Relaxed point defects in Be2N6Mg3Mo2 (P-3m1)

Each is one defect in a periodic cell, named by the atoms that it adds and removes. Nearby atoms may have rearranged, and its site needn't be the most stable one. Unless it was free, the lattice is the bulk crystal's, which may come from another functional.

Be in place of one N atom (Be19Mg27Mo18N53, charge -3), loosely relaxed in r2SCAN:
117
Lattice="8.7523 0 0 4.3761 7.5797 0 0 0 15.586" pbc="T T T"
Be 1.461 0.844 0.676
Be 4.379 0.845 0.672
Be 7.295 0.845 0.672
Be 2.921 3.371 0.671
Be 5.837 3.371 0.675
Be 8.754 3.371 0.672
Be 4.379 5.897 0.672
Be 7.295 5.897 0.672
Be 10.214 5.898 0.662
N 2.915 1.682 1.119
N 5.831 1.683 1.117
N 8.747 1.682 1.12
N 4.373 4.207 1.118
N 7.289 4.208 1.119
N 10.207 4.21 1.113
N 5.831 6.732 1.12
N 8.75 6.734 1.113
N 11.665 6.734 1.113
Mg 4.369 2.523 2.579
Mg 7.298 2.523 2.58
Mg 10.21 2.527 2.576
Mg 5.833 5.058 2.58
Mg 8.759 5.057 2.561
Mg 11.661 5.056 2.561
Mg 7.294 7.578 2.576
Mg 10.21 7.571 2.56
Mg 13.125 7.578 2.578
N 1.46 0.843 3.822
N 4.402 0.819 3.828
N 7.267 0.821 3.83
N 2.907 3.404 3.828
N 5.835 3.369 3.845
N 8.767 3.407 3.83
N 4.342 5.885 3.831
N 7.334 5.889 3.83
N 10.214 5.899 3.857
Mo 2.939 1.695 5.127
Mo 5.831 1.677 5.143
Mo 8.725 1.699 5.127
Mo 4.366 4.208 5.142
Mo 7.298 4.212 5.14
Mo 5.835 6.704 5.127
Mo 10.209 4.211 5.156
Mo 8.749 6.736 5.156
Mo 11.668 6.738 5.157
Be 1.459 0.842 6.417
N 5.837 3.372 6.445
N 8.738 3.395 6.45
N 4.404 0.842 6.459
N 7.269 0.843 6.457
N 2.931 3.393 6.458
N 4.363 5.873 6.455
N 7.309 5.871 6.45
N 10.213 5.898 6.462
Mg 4.36 2.517 7.748
Mg 7.309 2.517 7.747
Mg 5.834 5.071 7.748
Mg 5.834 0.004 7.764
Mg 10.21 2.565 7.811
Mg 2.919 5.049 7.764
Mg 8.75 5.051 7.764
Mg 7.328 7.559 7.811
Mg 13.091 7.557 7.807
N 7.288 4.207 9.149
N 2.926 1.689 9.181
N 5.833 1.687 9.152
N 8.74 1.687 9.181
N 4.376 4.206 9.152
N 10.207 4.215 9.153
N 5.832 6.726 9.182
N 8.756 6.731 9.155
N 11.66 6.731 9.157
Mo 4.377 0.845 10.448
Mo 7.293 0.843 10.447
Mo 2.916 3.368 10.449
Mo 5.838 3.372 10.432
Mo 8.752 3.364 10.447
Mo 4.377 5.895 10.446
Mo 7.29 5.897 10.446
Mo 10.209 5.891 10.444
Mo 1.459 0.845 10.46
N 5.834 1.688 11.739
N 4.377 4.209 11.739
N 7.295 4.211 11.741
N 10.21 4.213 11.745
N 8.755 6.737 11.744
N 11.666 6.735 11.742
N 2.923 1.687 11.754
N 8.743 1.686 11.755
N 5.832 6.73 11.754
Mg 0.002 0.002 13.061
Mg 2.919 0.002 13.061
Mg 5.837 0.003 13.057
Mg 1.461 2.528 13.061
Mg 4.38 2.53 13.061
Mg 7.295 2.531 13.061
Mg 2.92 5.055 13.057
Mg 5.838 5.054 13.06
Mg 8.755 5.056 13.058
N 1.463 0.846 14.46
N 4.381 0.847 14.455
N 7.297 0.846 14.456
N 2.922 3.373 14.455
N 5.839 3.373 14.455
N 8.756 3.373 14.456
N 4.38 5.899 14.456
N 7.297 5.899 14.456
N 10.215 5.899 14.452
Be 2.915 1.683 14.943
Be 5.833 1.684 14.943
Be 8.75 1.683 14.943
Be 4.375 4.209 14.943
Be 7.291 4.209 14.943
Be 10.209 4.208 14.94
Be 5.833 6.736 14.943
Be 8.75 6.737 14.94
Be 11.669 6.736 14.94

Be in place of one N atom (Be19Mg27Mo18N53, charge -2, atomic moments summing to 0.7 μB), loosely relaxed in r2SCAN:
117
Lattice="8.7523 0 0 4.3761 7.5797 0 0 0 15.586" pbc="T T T"
Be 1.461 0.844 0.678
Be 4.378 0.845 0.672
Be 7.296 0.845 0.672
Be 2.919 3.37 0.672
Be 5.837 3.371 0.674
Be 8.755 3.371 0.672
Be 4.379 5.898 0.673
Be 7.295 5.898 0.672
Be 10.213 5.898 0.662
N 2.914 1.681 1.125
N 5.831 1.682 1.121
N 8.747 1.682 1.126
N 4.373 4.207 1.122
N 7.289 4.207 1.122
N 10.207 4.209 1.117
N 5.831 6.733 1.126
N 8.749 6.734 1.117
N 11.665 6.734 1.118
Mg -0.001 -0.001 2.58
Mg 2.915 -0.001 2.579
Mg 1.457 2.524 2.579
Mg 4.37 2.523 2.571
Mg 7.297 2.524 2.573
Mg 5.834 5.057 2.573
Mg 8.759 5.057 2.555
Mg 11.661 5.056 2.555
Mg 10.209 7.571 2.555
N 4.403 0.819 3.84
N 7.267 0.82 3.843
N 2.909 3.405 3.84
N 8.766 3.409 3.843
N 4.342 5.885 3.844
N 7.334 5.888 3.843
N 1.459 0.843 3.86
N 5.835 3.369 3.853
N 10.214 5.898 3.861
Mo 2.957 1.707 5.14
Mo 5.832 1.672 5.143
Mo 8.706 1.713 5.141
Mo 4.365 4.213 5.143
Mo 7.297 4.212 5.143
Mo 5.836 6.681 5.141
Mo 10.213 4.216 5.158
Mo 8.759 6.736 5.159
Mo 11.661 6.733 5.16
Be 1.457 0.841 6.412
N 5.835 3.37 6.445
N 4.407 0.843 6.462
N 7.267 0.843 6.46
N 2.934 3.397 6.461
N 8.739 3.4 6.455
N 4.362 5.873 6.458
N 7.314 5.869 6.454
N 10.212 5.897 6.465
Mg 5.835 5.063 7.75
Mg 5.835 0.004 7.765
Mg 4.367 2.522 7.752
Mg 7.302 2.522 7.75
Mg 10.211 2.604 7.806
Mg 2.921 5.051 7.765
Mg 8.75 5.052 7.767
Mg 7.361 7.541 7.806
Mg 13.06 7.541 7.808
N 5.833 1.684 9.148
N 4.376 4.209 9.148
N 7.289 4.208 9.148
N 2.922 1.686 9.162
N 8.743 1.688 9.162
N 10.21 4.219 9.155
N 5.833 6.727 9.162
N 8.759 6.732 9.155
N 11.658 6.73 9.155
Mo 1.458 0.842 10.441
Mo 4.378 0.848 10.442
Mo 7.293 0.846 10.441
Mo 2.923 3.367 10.442
Mo 5.833 3.368 10.432
Mo 8.748 3.369 10.441
Mo 4.379 5.894 10.441
Mo 7.292 5.893 10.441
Mo 10.208 5.894 10.441
N 2.917 1.684 11.736
N 5.834 1.685 11.731
N 8.749 1.684 11.736
N 4.377 4.209 11.731
N 7.29 4.209 11.731
N 10.21 4.209 11.732
N 5.833 6.734 11.736
N 8.751 6.738 11.733
N 11.667 6.736 11.732
Mg 0.002 0.002 13.063
Mg 2.919 0.002 13.063
Mg 5.837 0.002 13.062
Mg 1.46 2.528 13.063
Mg 4.379 2.529 13.063
Mg 7.295 2.529 13.064
Mg 2.919 5.055 13.062
Mg 5.837 5.055 13.064
Mg 8.754 5.055 13.062
N 1.462 0.846 14.458
N 4.379 0.846 14.454
N 7.298 0.846 14.454
N 2.921 3.372 14.454
N 5.839 3.372 14.453
N 8.756 3.372 14.454
N 4.38 5.899 14.454
N 7.297 5.899 14.454
N 10.215 5.899 14.451
Be 2.914 1.682 14.943
Be 5.833 1.683 14.943
Be 8.75 1.682 14.943
Be 4.374 4.209 14.943
Be 7.291 4.209 14.943
Be 10.209 4.208 14.941
Be 5.832 6.736 14.943
Be 8.749 6.736 14.941
Be 11.669 6.736 14.941

Be in place of one Mo atom (Be19Mg27Mo17N54, charge -2), loosely relaxed in r2SCAN:
117
Lattice="8.7523 0 0 4.3761 7.5797 0 0 0 15.586" pbc="T T T"
Be 1.459 0.845 0.669
Be 4.378 0.842 0.676
Be 7.298 0.846 0.67
Be 2.919 3.371 0.671
Be 5.836 3.371 0.671
Be 8.754 3.368 0.669
Be 4.378 5.896 0.67
Be 7.297 5.898 0.675
Be 10.212 5.898 0.676
N 2.914 1.681 1.124
N 5.83 1.682 1.124
N 8.749 1.681 1.11
N 4.372 4.207 1.129
N 7.288 4.208 1.123
N 10.208 4.208 1.124
N 5.83 6.732 1.123
N 8.749 6.734 1.129
N 11.667 6.733 1.124
Mg 2.901 0.007 2.581
Mg 5.852 0.009 2.581
Mg 1.461 2.528 2.57
Mg 4.373 2.525 2.575
Mg 7.286 2.531 2.57
Mg 8.75 5.036 2.58
Mg 11.666 5.05 2.575
Mg 5.834 5.052 2.578
Mg 4.376 7.57 2.57
N 4.379 0.843 3.868
N 1.426 0.858 3.875
N 7.333 0.865 3.866
N 8.75 3.335 3.877
N 2.909 3.364 3.875
N 5.838 3.365 3.877
N 4.373 5.898 3.877
N 7.295 5.898 3.87
N 10.214 5.898 3.866
Be 8.745 1.678 4.511
Mo 2.903 1.658 5.183
Mo 5.844 1.66 5.181
Mo 4.367 4.202 5.161
Mo 7.3 4.214 5.18
Mo 10.181 4.213 5.182
Mo 5.835 6.738 5.179
Mo 8.753 6.733 5.16
Mo 11.655 6.753 5.181
N 4.381 0.841 6.445
N 7.302 5.903 6.446
N 10.212 5.902 6.448
N 1.538 0.796 6.455
N 7.233 0.808 6.461
N 2.915 3.368 6.463
N 5.835 3.368 6.456
N 8.751 3.463 6.453
N 4.374 5.894 6.455
Mg 8.755 0.046 7.666
Mg 7.335 2.507 7.668
Mg 10.172 2.504 7.673
Mg 2.923 0 7.771
Mg 5.839 0.003 7.766
Mg 4.376 2.526 7.765
Mg 2.916 5.052 7.766
Mg 5.838 5.055 7.761
Mg 8.755 5.06 7.771
N 2.915 1.688 9.132
N 5.834 1.688 9.131
N 8.752 1.684 9.122
N 4.376 4.209 9.13
N 7.287 4.209 9.132
N 10.211 4.206 9.133
N 5.829 6.733 9.132
N 8.754 6.738 9.128
N 11.673 6.735 9.131
Mo 1.459 0.841 10.409
Mo 4.377 0.846 10.416
Mo 7.297 0.844 10.408
Mo 2.917 3.371 10.413
Mo 5.84 3.369 10.414
Mo 8.748 3.369 10.408
Mo 4.376 5.898 10.413
Mo 7.294 5.897 10.415
Mo 10.215 5.893 10.415
N 2.915 1.684 11.713
N 5.835 1.684 11.713
N 8.752 1.684 11.708
N 4.376 4.209 11.714
N 7.292 4.21 11.714
N 10.208 4.208 11.713
N 5.833 6.736 11.714
N 8.752 6.736 11.715
N 11.669 6.738 11.713
Mg 0.002 0.003 13.046
Mg 2.92 0.002 13.047
Mg 5.838 0.002 13.048
Mg 1.461 2.528 13.047
Mg 4.379 2.529 13.048
Mg 7.296 2.528 13.046
Mg 2.92 5.055 13.047
Mg 5.836 5.055 13.048
Mg 8.754 5.055 13.048
N 1.464 0.845 14.446
N 4.38 0.845 14.45
N 7.296 0.845 14.446
N 2.922 3.372 14.45
N 5.838 3.372 14.45
N 8.756 3.374 14.446
N 4.38 5.898 14.45
N 7.298 5.899 14.449
N 10.215 5.899 14.449
Be 2.917 1.681 14.935
Be 5.832 1.682 14.936
Be 8.75 1.683 14.934
Be 4.374 4.209 14.934
Be 7.291 4.21 14.935
Be 10.209 4.21 14.935
Be 5.833 6.735 14.935
Be 8.75 6.736 14.936
Be 11.666 6.735 14.935

Be in place of one Mo atom (Be19Mg27Mo17N54, charge -1, atomic moments summing to 0.9 μB), loosely relaxed in r2SCAN:
117
Lattice="8.7523 0 0 4.3761 7.5797 0 0 0 15.586" pbc="T T T"
Be 1.46 0.845 0.661
Be 4.379 0.843 0.668
Be 7.299 0.846 0.661
Be 2.92 3.372 0.663
Be 5.837 3.372 0.663
Be 8.755 3.369 0.661
Be 4.379 5.896 0.662
Be 7.297 5.898 0.667
Be 10.212 5.899 0.668
N 2.915 1.682 1.129
N 5.83 1.683 1.128
N 8.749 1.681 1.114
N 4.372 4.208 1.135
N 7.288 4.209 1.127
N 10.209 4.209 1.128
N 5.831 6.732 1.127
N 8.749 6.735 1.135
N 11.667 6.733 1.127
Mg 1.464 2.53 2.549
Mg 7.286 2.53 2.546
Mg 4.375 7.569 2.546
Mg 2.902 0.007 2.56
Mg 5.852 0.009 2.562
Mg 4.376 2.527 2.557
Mg 8.752 5.038 2.559
Mg 2.916 5.052 2.557
Mg 5.833 5.052 2.562
N 4.38 0.849 3.882
N 1.426 0.852 3.874
N 7.331 0.862 3.873
N 8.746 3.338 3.875
N 2.917 3.369 3.882
N 5.848 3.359 3.886
N 4.373 5.911 3.889
N 7.297 5.899 3.875
N 10.217 5.898 3.877
Be 8.749 1.68 4.494
Mo 2.903 1.673 5.183
Mo 5.835 1.662 5.186
Mo 4.382 4.209 5.163
Mo 7.327 4.226 5.183
Mo 10.19 4.205 5.182
Mo 8.754 6.736 5.162
Mo 11.645 6.746 5.187
Mo 5.863 6.753 5.184
N 4.376 0.845 6.44
N 8.741 3.456 6.449
N 7.303 5.902 6.445
N 10.21 5.896 6.445
N 1.528 0.787 6.454
N 7.218 0.795 6.468
N 2.921 3.372 6.459
N 5.843 3.363 6.455
N 4.373 5.905 6.453
Mg 8.749 0.041 7.7
Mg 7.328 2.501 7.701
Mg 10.174 2.504 7.696
Mg 4.376 2.527 7.785
Mg 2.917 5.052 7.786
Mg 5.833 5.052 7.781
Mg 8.752 5.056 7.793
Mg 7.295 7.579 7.793
Mg 10.209 7.579 7.79
N 2.913 1.688 9.13
N 5.832 1.685 9.133
N 8.752 1.683 9.123
N 4.374 4.208 9.13
N 7.285 4.207 9.134
N 10.209 4.204 9.131
N 5.826 6.732 9.135
N 8.752 6.737 9.129
N 11.669 6.735 9.133
Mo 1.461 0.842 10.411
Mo 4.373 0.847 10.417
Mo 7.296 0.844 10.41
Mo 2.916 3.371 10.413
Mo 5.836 3.365 10.414
Mo 8.749 3.368 10.41
Mo 4.37 5.896 10.415
Mo 7.297 5.899 10.418
Mo 10.215 5.89 10.417
N 2.914 1.685 11.71
N 5.833 1.681 11.71
N 8.751 1.683 11.704
N 4.374 4.208 11.71
N 7.29 4.209 11.709
N 10.208 4.207 11.71
N 5.831 6.734 11.709
N 8.753 6.737 11.711
N 11.666 6.737 11.711
Mg 0.002 0.002 13.045
Mg 2.919 0.002 13.045
Mg 5.837 0.002 13.047
Mg 1.46 2.527 13.045
Mg 4.378 2.528 13.047
Mg 7.296 2.528 13.045
Mg 2.919 5.054 13.045
Mg 5.836 5.055 13.046
Mg 8.753 5.055 13.045
N 1.464 0.845 14.448
N 7.296 0.845 14.448
N 8.756 3.374 14.447
N 4.38 0.845 14.451
N 2.922 3.373 14.452
N 5.838 3.373 14.451
N 4.38 5.898 14.451
N 7.298 5.899 14.451
N 10.214 5.899 14.451
Be 2.917 1.682 14.931
Be 5.832 1.682 14.931
Be 8.751 1.683 14.929
Be 4.374 4.209 14.929
Be 7.291 4.211 14.93
Be 10.209 4.211 14.93
Be 5.834 6.735 14.93
Be 8.75 6.736 14.931
Be 11.667 6.735 14.93

Be in place of one Mo atom (Be19Mg27Mo17N54, charge -3, atomic moments summing to 0.9 μB), loosely relaxed in r2SCAN:
117
Lattice="8.7523 0 0 4.3761 7.5797 0 0 0 15.586" pbc="T T T"
Be 1.458 0.845 0.673
Be 4.378 0.84 0.68
Be 7.299 0.846 0.673
Be 2.919 3.37 0.674
Be 5.837 3.371 0.674
Be 8.754 3.368 0.673
Be 4.378 5.897 0.674
Be 7.298 5.899 0.679
Be 10.21 5.899 0.68
N 2.914 1.682 1.116
N 5.83 1.682 1.115
N 8.748 1.681 1.099
N 4.371 4.207 1.12
N 7.287 4.208 1.116
N 10.208 4.207 1.116
N 5.83 6.732 1.116
N 8.748 6.734 1.119
N 11.667 6.732 1.115
Mg 2.898 0.009 2.599
Mg 5.854 0.011 2.598
Mg 1.46 2.527 2.587
Mg 4.373 2.522 2.587
Mg 7.288 2.529 2.586
Mg 8.75 5.033 2.599
Mg 5.836 5.053 2.589
Mg 11.664 5.051 2.586
Mg 4.376 7.573 2.586
N 4.38 0.84 3.853
N 1.419 0.864 3.858
N 7.338 0.868 3.852
N 8.752 3.325 3.86
N 2.917 3.369 3.865
N 5.832 3.371 3.863
N 4.376 5.89 3.862
N 7.294 5.897 3.864
N 10.211 5.901 3.853
Be 8.747 1.679 4.515
Mo 2.908 1.67 5.179
Mo 5.843 1.678 5.178
Mo 4.375 4.208 5.161
Mo 7.298 4.202 5.177
Mo 10.194 4.212 5.179
Mo 5.825 6.742 5.176
Mo 8.751 6.734 5.162
Mo 11.669 6.744 5.177
N 1.534 0.799 6.474
N 4.381 0.839 6.461
N 7.23 0.806 6.477
N 2.921 3.372 6.466
N 5.831 3.373 6.464
N 8.753 3.457 6.472
N 4.377 5.888 6.464
N 7.299 5.901 6.452
N 10.21 5.903 6.462
Mg 8.754 0.052 7.648
Mg 7.34 2.502 7.649
Mg 10.167 2.501 7.652
Mg 5.836 0.001 7.755
Mg 4.376 2.523 7.754
Mg 5.839 5.056 7.751
Mg 8.753 5.059 7.758
Mg 11.666 5.054 7.755
Mg 7.298 7.579 7.758
N 2.917 1.688 9.138
N 5.833 1.686 9.139
N 8.753 1.684 9.13
N 4.376 4.209 9.137
N 7.287 4.21 9.139
N 10.211 4.207 9.139
N 5.829 6.732 9.14
N 8.753 6.737 9.136
N 11.671 6.735 9.138
Mo 1.459 0.843 10.41
Mo 4.375 0.844 10.42
Mo 7.299 0.846 10.41
Mo 2.915 3.37 10.417
Mo 5.842 3.366 10.416
Mo 8.749 3.367 10.409
Mo 4.373 5.899 10.416
Mo 7.293 5.897 10.42
Mo 10.214 5.893 10.419
N 2.915 1.684 11.717
N 5.835 1.682 11.716
N 8.752 1.684 11.713
N 4.376 4.209 11.715
N 7.293 4.21 11.717
N 10.207 4.207 11.717
N 5.832 6.737 11.717
N 8.752 6.736 11.719
N 11.668 6.739 11.717
Mg 0.002 0.003 13.045
Mg 2.919 0.002 13.046
Mg 5.837 0.002 13.047
Mg 1.461 2.528 13.046
Mg 4.379 2.529 13.046
Mg 7.296 2.528 13.045
Mg 2.92 5.055 13.045
Mg 5.837 5.055 13.046
Mg 8.754 5.055 13.047
N 1.464 0.844 14.441
N 4.38 0.845 14.444
N 7.296 0.845 14.441
N 2.922 3.372 14.444
N 5.838 3.373 14.444
N 8.756 3.374 14.441
N 4.38 5.898 14.444
N 7.297 5.899 14.444
N 10.215 5.899 14.444
Be 2.917 1.681 14.936
Be 5.831 1.682 14.936
Be 8.75 1.683 14.934
Be 4.373 4.209 14.935
Be 7.291 4.211 14.936
Be 10.208 4.211 14.936
Be 5.833 6.734 14.936
Be 8.75 6.735 14.937
Be 11.666 6.735 14.936

Mo in place of one N atom (Be18Mg27Mo19N53, charge +1), loosely relaxed in r2SCAN:
117
Lattice="8.7523 0 0 4.3761 7.5797 0 0 0 15.586" pbc="T T T"
Be 4.398 5.731 0.487
Be 1.506 0.839 0.608
Be 4.362 0.83 0.622
Be 7.202 0.846 0.564
Be 5.84 3.348 0.635
Be 8.745 3.34 0.642
Be 2.944 3.358 0.599
Be 7.307 5.865 0.626
Be 10.164 5.852 0.599
N 5.851 6.662 1.03
N 11.571 6.654 0.997
N 8.741 1.63 1.118
N 2.925 1.674 1.091
N 5.808 1.667 1.09
N 4.376 4.173 1.103
N 7.297 4.173 1.14
N 10.199 4.186 1.113
N 8.724 6.709 1.114
Mg 4.271 7.328 1.954
Mg 1.609 2.638 2.445
Mg 4.397 2.516 2.534
Mg 7.254 2.488 2.524
Mg 5.857 5.055 2.534
Mg 11.66 5.057 2.513
Mg 10.128 7.54 2.477
Mg 2.914 0.001 2.554
Mg 8.743 5.03 2.55
N 7.106 0.75 3.728
Mo 9.182 0.833 3.815
N 4.41 6.128 3.789
N 4.364 0.87 3.874
N 2.973 3.424 3.882
N 5.863 3.404 3.882
N 7.322 5.89 3.915
N 10.21 5.879 3.876
N 8.846 3.196 3.986
Mo 11.636 6.776 5.133
Mo 2.95 1.73 5.18
Mo 5.84 1.724 5.165
Mo 7.318 4.215 5.205
Mo 10.277 4.245 5.204
Mo 4.419 4.26 5.173
Mo 8.775 6.76 5.176
Mo 5.91 6.716 5.279
Mo 8.819 1.824 5.691
N 7.27 0.844 6.521
N 4.413 0.863 6.46
N 2.98 3.429 6.48
N 5.85 3.406 6.472
N 4.394 5.945 6.459
N 7.375 5.917 6.506
N 10.255 5.947 6.454
N 1.563 0.86 6.636
N 8.806 3.567 6.619
Mg 5.853 0.027 7.822
Mg 4.401 2.546 7.804
Mg 2.95 5.089 7.81
Mg 5.867 5.078 7.822
Mg 2.974 0.024 7.85
Mg 1.544 2.586 7.912
Mg 7.28 2.585 7.894
Mg 8.795 5.133 7.865
Mg 4.404 7.566 7.885
N 4.397 4.225 9.15
N 2.955 1.702 9.17
N 5.846 1.699 9.155
N 8.767 1.7 9.161
N 7.307 4.236 9.167
N 10.241 4.24 9.168
N 5.859 6.74 9.164
N 11.683 6.745 9.157
N 8.778 6.762 9.163
Mo 1.479 0.854 10.443
Mo 4.399 0.859 10.442
Mo 7.311 0.851 10.441
Mo 2.942 3.385 10.444
Mo 5.853 3.383 10.441
Mo 8.772 3.38 10.443
Mo 4.395 5.903 10.441
Mo 7.312 5.908 10.444
Mo 10.232 5.907 10.445
N 2.932 1.689 11.725
N 5.852 1.69 11.724
N 8.766 1.687 11.726
N 4.393 4.213 11.724
N 7.311 4.214 11.727
N 10.225 4.213 11.727
N 5.85 6.742 11.725
N 8.767 6.745 11.723
N 11.684 6.742 11.725
Mg 1.467 2.516 13.036
Mg 4.386 2.51 13.017
Mg 7.304 2.518 13.04
Mg 2.92 5.042 13.027
Mg 5.853 5.044 13.03
Mg 8.761 5.048 13.038
Mg 4.384 7.568 13.035
Mg 7.305 7.573 13.033
Mg 10.215 7.571 13.035
N 1.466 0.826 14.434
N 4.374 0.826 14.429
N 7.288 0.827 14.427
N 2.923 3.35 14.429
N 5.844 3.351 14.433
N 4.381 5.851 14.399
N 7.306 5.868 14.427
N 10.19 5.863 14.412
N 8.755 3.338 14.455
Be 4.384 4.136 14.847
Be 2.923 1.668 14.887
Be 5.803 1.678 14.885
Be 8.751 1.65 14.892
Be 7.298 4.184 14.904
Be 10.2 4.179 14.894
Be 5.853 6.709 14.881
Be 8.738 6.718 14.891
Be 11.637 6.693 14.877

Mo in place of one N atom (Be18Mg27Mo19N53, charge +3), loosely relaxed in r2SCAN:
117
Lattice="8.7523 0 0 4.3761 7.5797 0 0 0 15.586" pbc="T T T"
Mo 8.753 0.259 0.222
Be 8.752 3.428 0.609
Be 4.377 0.852 0.683
Be 2.923 3.395 0.678
Be 5.836 3.395 0.676
Be 4.389 5.732 0.718
Be 7.348 5.864 0.691
Be 10.156 5.869 0.687
Be 1.904 0.794 0.763
Be 6.851 0.804 0.759
N 7.303 4.183 1.121
N 10.197 4.182 1.127
N 8.748 6.735 1.144
N 3.016 1.746 1.171
N 5.729 1.746 1.169
N 4.375 4.198 1.15
N 5.922 6.712 1.182
N 11.581 6.714 1.186
Mg 1.472 2.5 2.572
Mg 4.374 2.529 2.6
Mg 7.279 2.5 2.576
Mg 5.856 5.019 2.615
Mg 8.753 5.003 2.593
Mg 11.646 5.022 2.61
Mg 7.343 7.533 2.675
Mg 10.16 7.534 2.673
Mg 4.374 7.558 2.806
N 1.482 0.834 3.917
N 4.378 0.838 3.92
N 7.273 0.835 3.918
N 8.754 3.336 3.888
N 2.916 3.353 3.899
N 5.841 3.351 3.899
N 4.379 5.863 3.906
N 7.301 5.867 3.912
N 10.207 5.869 3.912
Mo 2.916 1.672 5.199
Mo 5.833 1.673 5.2
Mo 8.75 1.673 5.199
Mo 4.377 4.197 5.187
Mo 7.293 4.188 5.188
Mo 10.208 4.188 5.187
Mo 5.841 6.715 5.206
Mo 8.75 6.719 5.202
Mo 11.664 6.713 5.206
N 1.461 0.833 6.475
N 4.378 0.834 6.477
N 7.294 0.831 6.476
N 2.92 3.361 6.468
N 5.836 3.359 6.469
N 8.753 3.357 6.467
N 4.379 5.882 6.477
N 7.299 5.878 6.476
N 10.209 5.879 6.475
Mg 1.46 2.525 7.798
Mg 4.376 2.525 7.797
Mg 7.293 2.523 7.798
Mg 2.917 5.05 7.798
Mg 5.835 5.049 7.798
Mg 8.752 5.048 7.799
Mg 4.377 7.577 7.801
Mg 7.295 7.577 7.8
Mg 10.21 7.577 7.801
N 2.915 1.691 9.129
N 5.832 1.69 9.13
N 8.751 1.692 9.132
N 4.374 4.217 9.13
N 7.292 4.216 9.131
N 10.21 4.217 9.131
N 5.834 6.743 9.131
N 8.75 6.742 9.133
N 11.668 6.743 9.132
Mo 1.461 0.853 10.407
Mo 4.375 0.853 10.404
Mo 7.294 0.855 10.407
Mo 2.921 3.38 10.402
Mo 5.834 3.381 10.401
Mo 8.756 3.382 10.409
Mo 4.379 5.905 10.406
Mo 7.295 5.908 10.407
Mo 10.213 5.909 10.409
N 2.92 1.694 11.688
N 5.827 1.694 11.687
N 8.751 1.7 11.703
N 4.375 4.227 11.693
N 7.293 4.228 11.683
N 10.21 4.228 11.684
N 5.839 6.745 11.694
N 8.75 6.75 11.689
N 11.663 6.746 11.695
Mg 0.003 0.006 12.917
Mg 1.503 2.579 12.943
Mg 7.249 2.579 12.939
Mg 2.943 0.025 12.983
Mg 5.812 0.024 12.983
Mg 4.375 2.556 12.969
Mg 5.847 5.053 12.969
Mg 8.753 5.086 12.996
Mg 11.66 5.052 12.971
N 1.509 0.885 14.424
N 4.378 0.877 14.436
N 7.249 0.887 14.424
N 2.933 3.411 14.43
N 5.826 3.411 14.43
N 8.757 3.483 14.39
N 7.326 5.9 14.434
N 10.186 5.899 14.436
N 4.381 5.961 14.492
Be 8.745 1.959 14.673
Be 5.962 6.656 14.815
Be 11.546 6.655 14.817
Be 2.975 1.769 14.861
Be 5.764 1.771 14.859
Be 4.374 4.189 14.901
Be 7.273 4.233 14.895
Be 10.227 4.233 14.895
Be 8.748 6.759 14.911

Mo in place of one N atom (Be18Mg27Mo19N53, charge -1), loosely relaxed in r2SCAN:
117
Lattice="8.7523 0 0 4.3761 7.5797 0 0 0 15.586" pbc="T T T"
Be 4.399 0.858 0.641
Be 7.313 0.853 0.65
Be 2.941 3.383 0.642
Be 5.848 3.378 0.642
Be 8.769 3.378 0.641
Be 4.394 5.909 0.65
Be 7.309 5.907 0.642
Be 10.242 5.915 0.632
Be 1.474 0.853 0.652
N 2.938 1.696 1.095
N 5.848 1.693 1.106
N 8.762 1.693 1.102
N 4.391 4.218 1.106
N 7.303 4.216 1.089
N 10.234 4.223 1.091
N 5.848 6.741 1.102
N 11.686 6.747 1.106
N 8.774 6.75 1.091
Mg 0.034 0.019 2.544
Mg 2.958 0.027 2.513
Mg 5.861 0.018 2.53
Mg 1.502 2.547 2.514
Mg 4.39 2.533 2.542
Mg 7.312 2.553 2.508
Mg 2.948 5.066 2.531
Mg 5.867 5.056 2.508
Mg 8.822 5.09 2.467
N 8.815 3.501 3.73
N 7.446 5.879 3.726
N 7.291 0.841 3.837
N 1.533 0.886 3.763
N 4.426 0.855 3.842
N 2.954 3.405 3.842
N 5.846 3.375 3.829
N 4.373 5.898 3.838
N 10.284 5.936 3.854
Mo 8.701 1.881 4.981
Mo 5.991 6.593 4.977
Mo 2.939 1.696 5.149
Mo 5.857 1.705 5.137
Mo 4.405 4.22 5.134
Mo 7.342 4.236 5.084
Mo 10.246 4.246 5.128
Mo 8.8 6.746 5.127
Mo 11.682 6.747 5.186
Mo 0.834 0.465 6.45
N 4.407 0.859 6.449
N 2.949 3.389 6.448
N 5.865 3.389 6.423
N 8.757 3.455 6.393
N 7.374 5.854 6.394
N 10.23 5.906 6.447
N 7.305 0.804 6.525
N 4.347 5.93 6.521
Mg 7.315 2.528 7.738
Mg 5.845 5.076 7.737
Mg 5.793 0.004 7.772
Mg 4.383 2.532 7.753
Mg 10.249 2.612 7.777
Mg 2.899 5.018 7.773
Mg 8.752 5.052 7.761
Mg 7.393 7.572 7.779
Mg 12.877 7.45 8.284
N 7.273 4.201 9.139
N 2.904 1.68 9.168
N 5.815 1.676 9.158
N 8.721 1.684 9.18
N 4.356 4.201 9.157
N 10.18 4.201 9.16
N 5.814 6.721 9.173
N 8.729 6.719 9.16
N 11.514 6.65 9.246
Mo 4.353 0.84 10.444
Mo 2.901 3.356 10.445
Mo 5.813 3.361 10.431
Mo 8.724 3.355 10.441
Mo 7.266 5.884 10.439
Mo 1.444 0.838 10.459
Mo 7.243 0.838 10.49
Mo 4.344 5.86 10.486
Mo 10.153 5.865 10.478
N 2.901 1.678 11.738
N 5.804 1.686 11.741
N 8.729 1.677 11.745
N 4.36 4.189 11.74
N 7.272 4.201 11.724
N 10.18 4.188 11.74
N 5.815 6.725 11.742
N 8.715 6.727 11.739
N 11.632 6.718 11.767
Mg 2.912 0.001 13.069
Mg 5.826 0 13.075
Mg 8.748 0 13.073
Mg 4.372 2.527 13.071
Mg 7.291 2.532 13.069
Mg 10.206 2.526 13.069
Mg 11.663 5.049 13.075
Mg 5.836 5.053 13.068
Mg 8.744 5.052 13.071
N 1.47 0.851 14.445
N 4.389 0.852 14.44
N 7.304 0.852 14.445
N 2.93 3.379 14.44
N 5.844 3.377 14.441
N 8.763 3.378 14.442
N 4.388 5.903 14.445
N 7.305 5.904 14.442
N 10.223 5.905 14.442
Be 2.926 1.69 14.931
Be 5.845 1.689 14.929
Be 8.759 1.689 14.932
Be 4.385 4.219 14.929
Be 7.298 4.214 14.931
Be 10.22 4.216 14.929
Be 5.842 6.742 14.932
Be 8.761 6.744 14.929
Be 11.682 6.745 14.928
